Relaxed structures from a DFT study of the etch step (*O)3SiF + HCl(g) + NH3(g) → (*O)2SiClF + *OH + NH3(g) (HCl breaking the Si-O back bond, with NH3 as the proton's relay) on amorphous SiO2 with 4.1 OH per nm²

They can include metastable forms, forms that only their symmetry keeps from distorting, and reference structures, such as a clean host or a free molecule. Many lattices were held, and may come from another functional. Learned potentials proposed many of the starting structures, and made any amorphous part.

A slab (1 Cl, 1 F, 15 H, 1 N, 59 O and 29 Si atoms), relaxed in r2SCAN+rVV10 with the first 34 atoms held:
106
Lattice="12.0481 0 0 -0.1842 12.0409 0 0 0 27.5" pbc="T T F"
H 6.495 8.504 6
H 1.397 2.37 6.221
H 5.891 4.253 6.189
H 11.44 11.547 6.235
O 0.269 11.591 6.618
O 0.771 2.226 6.933
O 8.161 3.645 7.092
H 10.633 4.226 7.212
Si 6.606 3.958 7.436
Si 6.571 8.685 7.449
Si 0.771 0.764 7.654
O 7.192 10.182 7.743
H 2.94 4.14 7.884
Si 9.444 3.98 8.027
O 5.941 2.668 8.148
O 7.549 7.546 8.092
O 5.076 8.57 8.086
O 2.237 0.405 8.21
O 6.488 5.182 8.481
O 9.145 0.083 8.704
O 11.695 0.874 8.784
O 9.067 5.368 8.81
O 3.884 10.753 8.875
O 9.703 2.679 8.951
Si 7.654 6.183 8.968
Si 7.948 10.878 9
Si 3.326 0.06 9.347
Si 10.2 1.178 9.301
Si 4.285 9.267 9.312
O 8.806 9.659 9.647
O 2.968 8.441 9.835
O 6.863 11.426 10.101
O 5.329 9.28 10.562
O 2.308 11.819 10.685
Si 3 4.288 9.333
O 2.976 5.885 9.485
O 4.474 1.169 9.665
Si 5.368 2.525 9.678
O 4.378 3.756 9.987
O 1.799 3.569 10.156
O 7.303 6.422 10.531
Si 2.826 7.026 10.584
O 6.515 2.671 10.838
O 10.367 1.091 10.898
Si 9.2 9.467 11.213
O 1.394 6.817 11.315
O 10.706 9.944 11.464
O 11.736 3.266 11.588
O 4.12 7.034 11.594
Si 1.302 3.298 11.679
O 8.989 7.954 11.713
Si 7.123 11.499 11.71
O 9.066 3.191 11.772
O 7.983 0.881 11.948
Si 10.458 2.343 11.931
Si 4.956 8.419 11.906
Si 7.632 2.446 12.006
Si 7.647 7.079 11.96
Si 2.008 0.277 12.14
O 8.198 10.371 12.102
O 1.96 1.909 12.23
O 0.332 11.77 12.318
O 6.39 7.991 12.487
O 1.705 4.576 12.634
Si 1.143 6.105 12.761
Si 11.487 10.513 12.756
O 5.904 11.368 12.774
O 3.977 9.257 12.869
O 7.883 6.029 13.156
O 11.684 6.149 13.346
O 0.344 9.27 13.254
O 2.74 11.605 13.275
O 10.71 1.764 13.41
H 4.663 6 13.517
O 7.224 2.714 13.556
O 1.968 7.108 13.77
O 10.469 11.108 13.873
Si 3.357 10.277 13.975
Si 10.321 0.567 14.431
Si 1.167 8.427 14.368
Si 5.952 11.307 14.434
N 4.626 6.181 14.519
O 8.716 0.665 14.602
H 3.699 6.55 14.725
Si 8.192 6.452 14.723
O 9.647 7.18 14.718
Si 7.502 1.752 14.846
H 5.371 6.849 14.779
H 8.007 10.56 14.805
Si 11.141 6.585 14.853
O 2.299 9.448 14.896
O 7.099 10.253 14.926
O 4.556 10.703 14.948
O 6.257 0.749 15.051
H 4.844 5.257 15.077
H 7.113 8.443 15.119
O 7.048 7.476 15.254
O 0.092 7.778 15.386
O 8.281 5.151 15.654
O 11.149 0.697 15.805
O 11.171 5.316 15.843
H 7.441 4.675 15.889
Cl 5.492 3.856 16.021
F 8.025 2.502 16.122
H 10.293 4.984 16.09
H 11.111 1.511 16.313

A slab (1 Cl, 1 F, 15 H, 1 N, 59 O and 29 Si atoms), relaxed in r2SCAN+rVV10 with the first 34 atoms held:
106
Lattice="12.0481 0 0 -0.1842 12.0409 0 0 0 27.5" pbc="T T F"
H 6.495 8.504 6
H 1.397 2.37 6.221
H 5.891 4.253 6.189
H 11.44 11.547 6.235
O 0.269 11.591 6.618
O 0.771 2.226 6.933
O 8.161 3.645 7.092
H 10.633 4.226 7.212
Si 6.606 3.958 7.436
Si 6.571 8.685 7.449
Si 0.771 0.764 7.654
O 7.192 10.182 7.743
H 2.94 4.14 7.884
Si 9.444 3.98 8.027
O 5.941 2.668 8.148
O 7.549 7.546 8.092
O 5.076 8.57 8.086
O 2.237 0.405 8.21
O 6.488 5.182 8.481
O 9.145 0.083 8.704
O 11.695 0.874 8.784
O 9.067 5.368 8.81
O 3.884 10.753 8.875
O 9.703 2.679 8.951
Si 7.654 6.183 8.968
Si 7.948 10.878 9
Si 3.326 0.06 9.347
Si 10.2 1.178 9.301
Si 4.285 9.267 9.312
O 8.806 9.659 9.647
O 2.968 8.441 9.835
O 6.863 11.426 10.101
O 5.329 9.28 10.562
O 2.308 11.819 10.685
Si 2.939 4.263 9.348
O 2.949 5.863 9.487
O 4.479 1.155 9.659
Si 5.348 2.525 9.653
O 4.312 3.713 10.003
O 1.714 3.565 10.184
O 7.325 6.482 10.511
Si 2.843 7.02 10.578
O 6.569 2.691 10.696
O 10.268 1.026 10.904
Si 9.275 9.531 11.196
O 1.433 6.796 11.341
O 10.824 9.889 11.404
O 4.154 7.022 11.559
Si 1.276 3.236 11.725
Si 7.159 11.553 11.711
O 11.719 3.052 11.79
O 8.989 8.056 11.763
O 9.041 3.135 11.873
Si 7.686 7.114 11.938
Si 4.982 8.401 11.908
Si 10.36 2.193 12.035
Si 7.503 2.573 12.031
O 8.394 10.571 12.067
Si 2.062 0.262 12.161
O 7.74 0.98 12.174
O 2.045 1.893 12.256
O 0.374 11.767 12.335
O 6.411 7.961 12.504
O 1.687 4.527 12.658
Si 11.628 10.414 12.703
Si 1.192 6.081 12.783
O 5.991 11.118 12.755
H 4.692 5.449 12.948
O 4.006 9.221 12.89
O 8.022 5.982 13.012
O 0.566 9.208 13.123
O 11.717 6.157 13.333
O 2.815 11.592 13.281
O 6.864 3.187 13.353
H 6.06 3.856 13.441
O 10.398 1.5 13.491
N 4.961 4.885 13.751
O 2.04 7.036 13.81
O 10.627 10.887 13.897
Si 3.439 10.269 13.993
H 4.112 4.462 14.111
Si 1.285 8.399 14.342
H 7.968 9.644 14.374
Si 6.164 10.942 14.377
H 5.31 5.529 14.461
Si 10.743 0.337 14.562
Si 8.341 6.082 14.607
H 8.134 3.897 14.673
O 9.677 6.996 14.813
O 7.083 9.646 14.762
Si 11.237 6.575 14.86
O 2.372 9.45 14.918
O 4.671 10.712 14.942
O 7.003 0.217 15.049
O 8.657 4.586 15.13
O 0.141 0.586 15.247
H 6.952 7.699 15.308
O 0.115 7.848 15.325
O 7.089 6.742 15.392
O 9.577 0.334 15.678
H 0.256 1.32 15.854
H 10.707 4.748 15.947
O 11.467 5.343 15.883
Si 8.078 0.458 16.228
Cl 7.76 2.252 17.075
F 7.701 11.402 17.343

A slab (1 Cl, 1 F, 15 H, 1 N, 59 O and 29 Si atoms), relaxed in r2SCAN+rVV10 with the first 34 atoms held:
106
Lattice="12.0481 0 0 -0.1842 12.0409 0 0 0 27.5" pbc="T T F"
H 6.495 8.504 6
H 1.397 2.37 6.221
H 5.891 4.253 6.189
H 11.44 11.547 6.235
O 0.269 11.591 6.618
O 0.771 2.226 6.933
O 8.161 3.645 7.092
H 10.633 4.226 7.212
Si 6.606 3.958 7.436
Si 6.571 8.685 7.449
Si 0.771 0.764 7.654
O 7.192 10.182 7.743
H 2.94 4.14 7.884
Si 9.444 3.98 8.027
O 5.941 2.668 8.148
O 7.549 7.546 8.092
O 5.076 8.57 8.086
O 2.237 0.405 8.21
O 6.488 5.182 8.481
O 9.145 0.083 8.704
O 11.695 0.874 8.784
O 9.067 5.368 8.81
O 3.884 10.753 8.875
O 9.703 2.679 8.951
Si 7.654 6.183 8.968
Si 7.948 10.878 9
Si 3.326 0.06 9.347
Si 10.2 1.178 9.301
Si 4.285 9.267 9.312
O 8.806 9.659 9.647
O 2.968 8.441 9.835
O 6.863 11.426 10.101
O 5.329 9.28 10.562
O 2.308 11.819 10.685
Si 3.015 4.298 9.329
O 3.025 5.894 9.46
O 4.472 1.16 9.659
Si 5.358 2.513 9.658
O 4.382 3.744 9.993
O 1.803 3.594 10.147
O 7.312 6.458 10.521
Si 2.859 7.021 10.575
O 6.546 2.606 10.767
O 10.34 1.103 10.904
Si 9.175 9.47 11.221
O 1.418 6.788 11.279
O 10.646 10.04 11.491
O 11.738 3.282 11.558
O 4.144 7.031 11.58
Si 1.309 3.325 11.671
O 9.008 7.959 11.746
Si 7.09 11.491 11.709
O 9.038 3.175 11.774
Si 10.458 2.373 11.917
Si 4.98 8.394 11.921
Si 7.603 2.438 11.975
Si 7.672 7.056 11.974
Si 1.999 0.297 12.129
O 7.951 0.86 12.081
O 8.134 10.336 12.108
O 1.967 1.929 12.216
O 0.304 11.843 12.343
O 6.421 7.965 12.527
O 1.725 4.581 12.635
Si 1.186 6.123 12.75
O 5.828 11.338 12.713
Si 11.415 10.617 12.784
O 3.997 9.257 12.872
O 7.981 5.906 13.042
O 11.723 6.128 13.332
O 0.261 9.38 13.297
O 2.728 11.617 13.261
O 10.736 1.815 13.401
O 7.028 2.804 13.451
O 1.946 7.199 13.72
O 10.372 11.256 13.884
Si 3.354 10.279 13.954
Si 1.13 8.481 14.34
H 7.555 9.801 14.34
Si 5.924 11.336 14.366
Si 10.25 0.714 14.46
Si 8.497 5.71 14.57
O 9.119 4.202 14.686
Si 7.337 1.93 14.782
O 6.196 0.803 14.924
O 8.745 1.123 14.886
Si 11.29 6.479 14.889
O 9.701 6.776 14.884
O 2.258 9.511 14.879
O 7.205 10.508 14.89
O 4.537 10.749 14.935
O 0.043 7.846 15.353
O 7.238 5.998 15.541
H 9.477 4.082 15.585
O 11.75 5.249 15.818
H 11.951 0.587 15.947
O 11.035 0.871 15.895
F 7.198 2.796 16.098
H 7.409 5.789 16.469
H 11.221 5.08 16.625
H 9.963 1.363 17.265
H 8.336 1.526 17.631
Cl 9.501 4.687 17.827
N 9.279 1.755 17.938
H 9.37 2.846 17.939
H 9.443 1.386 18.869

A slab (1 Cl, 1 F, 15 H, 1 N, 59 O and 29 Si atoms), relaxed in r2SCAN+rVV10 with the first 34 atoms held:
106
Lattice="12.0481 0 0 -0.1842 12.0409 0 0 0 27.5" pbc="T T F"
H 6.495 8.504 6
H 1.397 2.37 6.221
H 5.891 4.253 6.189
H 11.44 11.547 6.235
O 0.269 11.591 6.618
O 0.771 2.226 6.933
O 8.161 3.645 7.092
H 10.633 4.226 7.212
Si 6.606 3.958 7.436
Si 6.571 8.685 7.449
Si 0.771 0.764 7.654
O 7.192 10.182 7.743
H 2.94 4.14 7.884
Si 9.444 3.98 8.027
O 5.941 2.668 8.148
O 7.549 7.546 8.092
O 5.076 8.57 8.086
O 2.237 0.405 8.21
O 6.488 5.182 8.481
O 9.145 0.083 8.704
O 11.695 0.874 8.784
O 9.067 5.368 8.81
O 3.884 10.753 8.875
O 9.703 2.679 8.951
Si 7.654 6.183 8.968
Si 7.948 10.878 9
Si 3.326 0.06 9.347
Si 10.2 1.178 9.301
Si 4.285 9.267 9.312
O 8.806 9.659 9.647
O 2.968 8.441 9.835
O 6.863 11.426 10.101
O 5.329 9.28 10.562
O 2.308 11.819 10.685
Si 3.017 4.295 9.332
O 3.003 5.89 9.479
O 4.472 1.163 9.661
Si 5.367 2.514 9.667
O 4.389 3.749 9.991
O 1.81 3.581 10.147
O 7.287 6.473 10.508
Si 2.853 7.025 10.588
O 6.542 2.607 10.795
O 10.358 1.105 10.902
Si 9.172 9.459 11.22
O 1.422 6.801 11.32
O 10.642 10.027 11.492
O 11.746 3.29 11.565
O 4.138 7.038 11.591
Si 1.316 3.319 11.672
O 8.992 7.951 11.744
Si 7.094 11.501 11.704
O 9.05 3.17 11.781
Si 10.47 2.369 11.924
Si 4.973 8.404 11.925
O 7.985 0.853 12.047
Si 7.617 2.43 11.999
Si 7.643 7.058 11.964
Si 2.007 0.296 12.131
O 8.128 10.329 12.116
O 1.972 1.926 12.222
O 0.312 11.836 12.334
O 6.413 7.984 12.524
O 1.751 4.572 12.638
O 5.844 11.366 12.725
Si 1.209 6.107 12.781
Si 11.428 10.61 12.774
O 3.988 9.271 12.87
O 7.906 5.881 13.01
O 0.29 9.366 13.258
O 2.737 11.627 13.27
O 10.773 1.804 13.4
O 11.754 6.067 13.387
O 7.078 2.748 13.494
O 1.945 7.186 13.77
O 10.393 11.225 13.891
H 7.678 10.034 14.006
Si 3.362 10.291 13.964
Si 1.14 8.495 14.336
Si 5.944 11.319 14.378
Si 10.322 0.708 14.489
Si 8.481 5.781 14.528
O 9.174 4.312 14.653
O 9.659 6.933 14.682
Si 7.408 1.886 14.842
O 7.192 10.345 14.787
O 8.788 1.035 14.854
Si 11.221 6.55 14.863
O 2.259 9.524 14.885
O 4.553 10.741 14.944
O 6.262 0.754 14.99
H 9.894 4.256 15.3
O -0.007 7.907 15.333
O 7.271 6.107 15.537
O 11.136 0.85 15.88
H 0.045 0.912 15.873
O 11.447 5.36 15.937
H 10.024 9.153 15.937
F 7.301 2.806 16.102
H 8.39 9.419 16.13
H 7.568 6.12 16.468
N 9.262 9.174 16.615
H 10.996 5.572 16.79
H 9.221 8.186 17.087
H 9.463 9.879 17.321
Cl 9.348 6.494 17.899

A slab (1 Cl, 1 F, 15 H, 1 N, 59 O and 29 Si atoms), relaxed in r2SCAN+rVV10 with the first 34 atoms held:
106
Lattice="12.0481 0 0 -0.1842 12.0409 0 0 0 27.5" pbc="T T F"
H 6.495 8.504 6
H 1.397 2.37 6.221
H 5.891 4.253 6.189
H 11.44 11.547 6.235
O 0.269 11.591 6.618
O 0.771 2.226 6.933
O 8.161 3.645 7.092
H 10.633 4.226 7.212
Si 6.606 3.958 7.436
Si 6.571 8.685 7.449
Si 0.771 0.764 7.654
O 7.192 10.182 7.743
H 2.94 4.14 7.884
Si 9.444 3.98 8.027
O 5.941 2.668 8.148
O 7.549 7.546 8.092
O 5.076 8.57 8.086
O 2.237 0.405 8.21
O 6.488 5.182 8.481
O 9.145 0.083 8.704
O 11.695 0.874 8.784
O 9.067 5.368 8.81
O 3.884 10.753 8.875
O 9.703 2.679 8.951
Si 7.654 6.183 8.968
Si 7.948 10.878 9
Si 3.326 0.06 9.347
Si 10.2 1.178 9.301
Si 4.285 9.267 9.312
O 8.806 9.659 9.647
O 2.968 8.441 9.835
O 6.863 11.426 10.101
O 5.329 9.28 10.562
O 2.308 11.819 10.685
Si 3.013 4.297 9.329
O 3.016 5.893 9.461
O 4.471 1.161 9.658
Si 5.359 2.514 9.661
O 4.38 3.744 9.991
O 1.799 3.601 10.151
O 7.321 6.456 10.522
Si 2.858 7.022 10.574
O 6.539 2.611 10.777
O 10.344 1.105 10.904
Si 9.183 9.476 11.219
O 1.412 6.799 11.28
O 11.726 3.291 11.549
O 10.655 10.043 11.488
O 4.14 7.029 11.581
Si 1.295 3.322 11.669
O 9.014 7.968 11.744
Si 7.091 11.495 11.705
O 9.03 3.178 11.776
Si 10.449 2.377 11.918
Si 4.984 8.39 11.919
Si 7.598 2.436 11.989
Si 7.685 7.055 11.974
Si 2.005 0.296 12.134
O 7.96 0.859 12.06
O 8.145 10.346 12.112
O 1.96 1.93 12.213
O 0.314 11.833 12.359
O 6.419 7.944 12.524
O 1.699 4.583 12.643
Si 1.169 6.127 12.741
O 5.838 11.334 12.714
Si 11.412 10.619 12.792
O 3.998 9.249 12.87
O 8.024 5.918 13.045
O 11.705 6.149 13.335
O 0.244 9.365 13.305
O 2.751 11.618 13.255
O 10.745 1.828 13.398
O 7.027 2.772 13.468
O 1.937 7.184 13.731
O 10.348 11.244 13.88
Si 3.371 10.283 13.952
H 7.862 10.177 14.211
Si 1.14 8.49 14.336
Si 5.944 11.298 14.37
Si 10.288 0.722 14.467
Si 8.492 5.711 14.593
Si 7.353 1.897 14.806
O 9.06 4.221 14.756
O 7.158 10.345 14.849
O 6.218 0.761 14.928
O 8.759 1.085 14.853
Si 11.286 6.513 14.891
O 9.705 6.778 14.922
O 2.269 9.51 14.871
O 4.554 10.72 14.943
O 0.07 7.85 15.375
O 7.267 6.011 15.612
H 9.374 3.941 15.68
H 6.95 6.915 15.685
O 11.223 0.925 15.784
O 11.695 5.306 15.908
F 7.18 2.78 16.096
H 0.564 5.3 16.194
H 11.379 0.189 16.383
H 10.491 2.545 16.803
N 9.906 3.315 17.12
H 10.461 4.015 17.593
H 9.147 2.985 17.702
H 10.941 1.712 18.619
Cl 11.428 0.62 19.093

A slab (1 Cl, 1 F, 15 H, 1 N, 59 O and 29 Si atoms), relaxed in r2SCAN+rVV10 with the first 34 atoms held:
106
Lattice="12.0481 0 0 -0.1842 12.0409 0 0 0 27.5" pbc="T T F"
H 6.495 8.504 6
H 1.397 2.37 6.221
H 5.891 4.253 6.189
H 11.44 11.547 6.235
O 0.269 11.591 6.618
O 0.771 2.226 6.933
O 8.161 3.645 7.092
H 10.633 4.226 7.212
Si 6.606 3.958 7.436
Si 6.571 8.685 7.449
Si 0.771 0.764 7.654
O 7.192 10.182 7.743
H 2.94 4.14 7.884
Si 9.444 3.98 8.027
O 5.941 2.668 8.148
O 7.549 7.546 8.092
O 5.076 8.57 8.086
O 2.237 0.405 8.21
O 6.488 5.182 8.481
O 9.145 0.083 8.704
O 11.695 0.874 8.784
O 9.067 5.368 8.81
O 3.884 10.753 8.875
O 9.703 2.679 8.951
Si 7.654 6.183 8.968
Si 7.948 10.878 9
Si 3.326 0.06 9.347
Si 10.2 1.178 9.301
Si 4.285 9.267 9.312
O 8.806 9.659 9.647
O 2.968 8.441 9.835
O 6.863 11.426 10.101
O 5.329 9.28 10.562
O 2.308 11.819 10.685
Si 3.016 4.296 9.331
O 3.01 5.892 9.473
O 4.473 1.162 9.659
Si 5.363 2.514 9.664
O 4.387 3.749 9.991
O 1.808 3.587 10.148
O 7.287 6.474 10.508
Si 2.852 7.024 10.583
O 6.538 2.606 10.79
O 10.353 1.101 10.902
Si 9.176 9.465 11.221
O 1.416 6.797 11.305
O 10.65 10.018 11.499
O 11.739 3.29 11.554
O 4.135 7.038 11.59
Si 1.31 3.318 11.671
O 8.991 7.956 11.747
Si 7.094 11.504 11.703
O 9.046 3.176 11.755
Si 10.463 2.372 11.916
Si 4.972 8.403 11.924
Si 7.616 2.436 11.989
Si 7.647 7.062 11.959
Si 2.003 0.291 12.136
O 7.977 0.859 12.058
O 8.132 10.337 12.114
O 1.964 1.923 12.217
O 0.313 11.823 12.342
O 6.409 7.969 12.531
O 1.733 4.575 12.638
O 5.84 11.369 12.717
Si 1.196 6.113 12.769
Si 11.42 10.607 12.792
O 4.001 9.267 12.881
O 7.924 5.88 13.001
O 0.264 9.361 13.302
O 2.744 11.619 13.264
O 10.751 1.821 13.396
O 11.735 6.091 13.368
O 7.087 2.776 13.484
O 1.943 7.187 13.752
O 10.357 11.236 13.87
Si 3.363 10.289 13.969
H 7.787 10.165 14.074
Si 1.138 8.486 14.355
Si 5.943 11.333 14.369
Si 10.327 0.706 14.481
Si 8.532 5.681 14.486
O 9.251 4.229 14.58
O 9.649 6.868 14.744
Si 7.41 1.904 14.827
O 7.18 10.363 14.805
O 8.799 1.073 14.875
Si 11.236 6.534 14.872
O 2.273 9.506 14.889
O 4.56 10.745 14.947
O 6.259 0.778 14.964
H 10.06 4.235 15.123
O 0.03 7.852 15.364
O 7.303 5.88 15.536
O 11.284 0.738 15.782
O 11.465 5.281 15.879
F 7.288 2.837 16.083
H 7.406 7.749 16.214
H 11.289 1.521 16.339
H 8.495 9 16.317
H 7.559 5.534 16.414
H 10.97 5.409 16.731
N 7.982 8.308 16.858
H 8.623 7.578 17.337
H 7.392 8.784 17.535
Cl 9.345 5.905 17.962

A slab (1 Cl, 1 F, 12 H, 59 O and 29 Si atoms), relaxed in r2SCAN+rVV10 with the first 34 atoms held:
102
Lattice="12.0481 0 0 -0.1842 12.0409 0 0 0 27.5" pbc="T T F"
H 6.495 8.504 6
H 1.397 2.37 6.221
H 5.891 4.253 6.189
H 11.44 11.547 6.235
O 0.269 11.591 6.618
O 0.771 2.226 6.933
O 8.161 3.645 7.092
H 10.633 4.226 7.212
Si 6.606 3.958 7.436
Si 6.571 8.685 7.449
Si 0.771 0.764 7.654
O 7.192 10.182 7.743
H 2.94 4.14 7.884
Si 9.444 3.98 8.027
O 5.941 2.668 8.148
O 7.549 7.546 8.092
O 5.076 8.57 8.086
O 2.237 0.405 8.21
O 6.488 5.182 8.481
O 9.145 0.083 8.704
O 11.695 0.874 8.784
O 9.067 5.368 8.81
O 3.884 10.753 8.875
O 9.703 2.679 8.951
Si 7.654 6.183 8.968
Si 7.948 10.878 9
Si 3.326 0.06 9.347
Si 10.2 1.178 9.301
Si 4.285 9.267 9.312
O 8.806 9.659 9.647
O 2.968 8.441 9.835
O 6.863 11.426 10.101
O 5.329 9.28 10.562
O 2.308 11.819 10.685
Si 2.955 4.267 9.351
O 2.971 5.866 9.49
Si 5.35 2.515 9.647
O 4.48 1.149 9.657
O 4.325 3.706 10.002
O 1.724 3.577 10.187
O 7.352 6.471 10.523
O 6.605 2.636 10.649
Si 2.864 7.02 10.585
O 10.266 1.035 10.905
Si 9.268 9.529 11.197
O 1.448 6.797 11.345
O 10.81 9.918 11.396
O 4.163 7.032 11.57
Si 1.288 3.247 11.727
Si 7.154 11.563 11.708
O 11.727 3.058 11.784
O 9.009 8.051 11.77
O 9.05 3.147 11.896
Si 4.993 8.397 11.913
Si 10.374 2.2 12.037
Si 7.516 2.568 11.992
Si 7.697 7.115 11.952
O 8.362 10.547 12.078
Si 2.064 0.276 12.155
O 7.776 0.981 12.175
O 2.051 1.9 12.25
O 0.372 11.788 12.334
O 6.438 7.994 12.498
O 1.689 4.529 12.668
Si 11.633 10.429 12.686
Si 1.215 6.082 12.784
O 5.97 11.188 12.758
O 4.032 9.236 12.902
O 8.036 6.021 13.068
O 0.587 9.225 13.078
O 6.698 3.236 13.193
O 2.812 11.603 13.278
O 11.739 6.146 13.352
O 10.422 1.496 13.488
O 2.038 7.052 13.822
H 7.208 3.629 13.924
O 10.644 10.877 13.903
Si 3.445 10.286 13.986
H 7.891 9.693 14.143
Si 1.286 8.426 14.312
Si 6.143 11.014 14.377
Si 10.746 0.338 14.557
Si 8.291 6.118 14.669
O 7.123 9.752 14.728
Si 11.294 6.561 14.884
O 9.719 6.858 14.921
O 2.361 9.481 14.909
O 4.66 10.748 14.951
O 6.954 0.291 15.092
O 8.298 4.545 15.081
O 0.097 0.747 15.265
O 0.097 7.912 15.294
H 7.044 7.862 15.359
O 7.138 6.903 15.469
O 9.557 0.277 15.654
O 11.562 5.362 15.938
H 0.4 0.23 16.015
H 8.415 4.257 15.991
H 0.414 5.089 16.133
Si 8.081 0.422 16.238
Cl 7.849 2.182 17.217
F 7.684 11.345 17.327

A slab (1 Cl, 1 F, 12 H, 59 O and 29 Si atoms), relaxed in r2SCAN+rVV10 with the first 34 atoms held:
102
Lattice="12.0481 0 0 -0.1842 12.0409 0 0 0 27.5" pbc="T T F"
H 6.495 8.504 6
H 1.397 2.37 6.221
H 5.891 4.253 6.189
H 11.44 11.547 6.235
O 0.269 11.591 6.618
O 0.771 2.226 6.933
O 8.161 3.645 7.092
H 10.633 4.226 7.212
Si 6.606 3.958 7.436
Si 6.571 8.685 7.449
Si 0.771 0.764 7.654
O 7.192 10.182 7.743
H 2.94 4.14 7.884
Si 9.444 3.98 8.027
O 5.941 2.668 8.148
O 7.549 7.546 8.092
O 5.076 8.57 8.086
O 2.237 0.405 8.21
O 6.488 5.182 8.481
O 9.145 0.083 8.704
O 11.695 0.874 8.784
O 9.067 5.368 8.81
O 3.884 10.753 8.875
O 9.703 2.679 8.951
Si 7.654 6.183 8.968
Si 7.948 10.878 9
Si 3.326 0.06 9.347
Si 10.2 1.178 9.301
Si 4.285 9.267 9.312
O 8.806 9.659 9.647
O 2.968 8.441 9.835
O 6.863 11.426 10.101
O 5.329 9.28 10.562
O 2.308 11.819 10.685
Si 2.939 4.266 9.35
O 2.961 5.866 9.488
Si 5.344 2.521 9.646
O 4.481 1.149 9.658
O 4.306 3.702 10
O 1.703 3.583 10.187
O 7.342 6.48 10.522
Si 2.865 7.02 10.582
O 6.588 2.678 10.659
O 10.258 1.034 10.905
Si 9.286 9.54 11.194
O 1.452 6.798 11.348
O 10.846 9.866 11.389
O 4.163 7.033 11.567
Si 1.272 3.244 11.727
Si 7.169 11.546 11.715
O 11.711 3.055 11.807
O 8.993 8.066 11.766
O 9.037 3.133 11.915
Si 7.686 7.136 11.945
Si 4.982 8.406 11.913
Si 10.36 2.185 12.048
Si 7.494 2.572 12
O 8.445 10.62 12.042
Si 2.053 0.274 12.15
O 7.707 0.986 12.186
O 2.035 1.898 12.245
O 0.366 11.77 12.307
O 6.421 7.994 12.516
O 1.684 4.523 12.671
Si 11.652 10.401 12.679
Si 1.231 6.082 12.784
O 6.021 11.081 12.767
O 4.012 9.236 12.9
O 8.025 6.028 13.057
O 0.614 9.205 13.086
O 6.7 3.262 13.213
O 2.793 11.608 13.279
O 11.754 6.151 13.355
O 10.398 1.47 13.495
O 2.062 7.038 13.827
O 10.691 10.852 13.911
H 7.231 3.549 13.971
Si 3.448 10.302 13.984
Si 1.319 8.418 14.321
Si 6.186 10.916 14.395
Si 10.779 0.311 14.552
Si 8.361 6.108 14.628
H 6.916 8.764 14.713
O 7.131 9.699 14.847
Si 11.303 6.582 14.874
O 9.735 6.928 14.9
O 2.38 9.482 14.921
O 4.659 10.779 14.932
O 7.059 0.181 15.07
O 0.149 0.77 15.203
O 8.46 4.576 15.159
O 7.122 6.914 15.316
O 0.143 7.886 15.32
H 9.252 4.288 15.626
O 9.649 0.243 15.704
H 0.505 0.244 15.923
O 11.452 5.331 15.905
H 0.256 4.903 16.024
Si 8.149 0.348 16.241
H 7.163 7.069 16.264
Cl 7.866 2.137 17.144
F 7.76 11.29 17.354

A slab (1 Cl, 1 F, 12 H, 59 O and 29 Si atoms), relaxed in r2SCAN+rVV10 with the first 34 atoms held:
102
Lattice="12.0481 0 0 -0.1842 12.0409 0 0 0 27.5" pbc="T T F"
H 6.495 8.504 6
H 1.397 2.37 6.221
H 5.891 4.253 6.189
H 11.44 11.547 6.236
O 0.269 11.59 6.618
O 0.771 2.226 6.933
O 8.161 3.645 7.092
H 10.634 4.226 7.212
Si 6.606 3.958 7.436
Si 6.571 8.685 7.449
Si 0.771 0.764 7.654
O 7.192 10.182 7.744
H 2.94 4.14 7.884
Si 9.444 3.98 8.027
O 5.941 2.668 8.148
O 7.549 7.546 8.092
O 5.076 8.57 8.086
O 2.237 0.405 8.21
O 6.488 5.182 8.481
O 9.145 0.083 8.704
O 11.695 0.874 8.784
O 9.067 5.368 8.81
O 3.884 10.753 8.875
O 9.703 2.679 8.951
Si 7.654 6.183 8.968
Si 7.948 10.878 9
Si 3.326 0.06 9.346
Si 10.2 1.178 9.301
Si 4.285 9.267 9.312
O 8.806 9.659 9.647
O 2.968 8.441 9.835
O 6.863 11.426 10.101
O 5.329 9.28 10.562
O 2.308 11.819 10.685
Si 2.949 4.267 9.351
O 2.979 5.867 9.495
Si 5.347 2.515 9.645
O 4.481 1.146 9.656
O 4.316 3.7 10.002
O 1.71 3.589 10.182
O 7.345 6.468 10.529
O 6.603 2.648 10.643
Si 2.863 7.021 10.587
O 10.259 1.04 10.905
Si 9.276 9.533 11.196
O 1.449 6.801 11.347
O 10.827 9.885 11.394
O 4.161 7.043 11.579
Si 1.274 3.256 11.723
Si 7.165 11.556 11.713
O 11.714 3.071 11.784
O 9.003 8.052 11.764
O 9.037 3.145 11.9
Si 4.981 8.412 11.915
Si 10.365 2.203 12.039
Si 7.501 2.57 11.991
Si 7.708 7.108 11.954
Si 2.041 0.284 12.142
O 8.402 10.58 12.056
O 7.741 0.984 12.186
O 2.034 1.907 12.237
O 0.349 11.794 12.29
O 6.438 7.998 12.512
O 1.689 4.532 12.665
Si 11.642 10.425 12.675
Si 1.221 6.086 12.788
O 5.994 11.133 12.76
O 4.05 9.25 12.931
O 8.031 6.032 13.09
O 0.617 9.237 13.07
O 6.68 3.25 13.185
O 2.772 11.607 13.269
O 11.747 6.149 13.359
O 10.417 1.494 13.486
O 2.047 7.057 13.824
H 7.205 3.615 13.921
O 10.682 10.881 13.907
H 6.885 8.921 13.967
Si 3.434 10.318 13.992
Si 1.297 8.436 14.312
Si 6.148 10.925 14.38
Si 10.807 0.346 14.546
Si 8.331 6.058 14.687
O 6.971 9.56 14.698
Si 11.322 6.557 14.898
O 9.741 6.816 14.95
O 2.37 9.489 14.918
O 4.628 10.851 14.938
O 8.36 4.468 15.033
O 7.1 0.101 15.113
O 0.192 0.778 15.174
O 0.106 7.922 15.293
O 7.178 6.785 15.547
O 9.69 0.303 15.716
H 7.206 7.742 15.676
H 0.529 0.284 15.926
H 8.46 4.156 15.937
O 11.621 5.362 15.95
H 0.479 5.118 16.152
Si 8.196 0.31 16.267
Cl 7.814 2.056 17.23
F 7.867 11.212 17.345
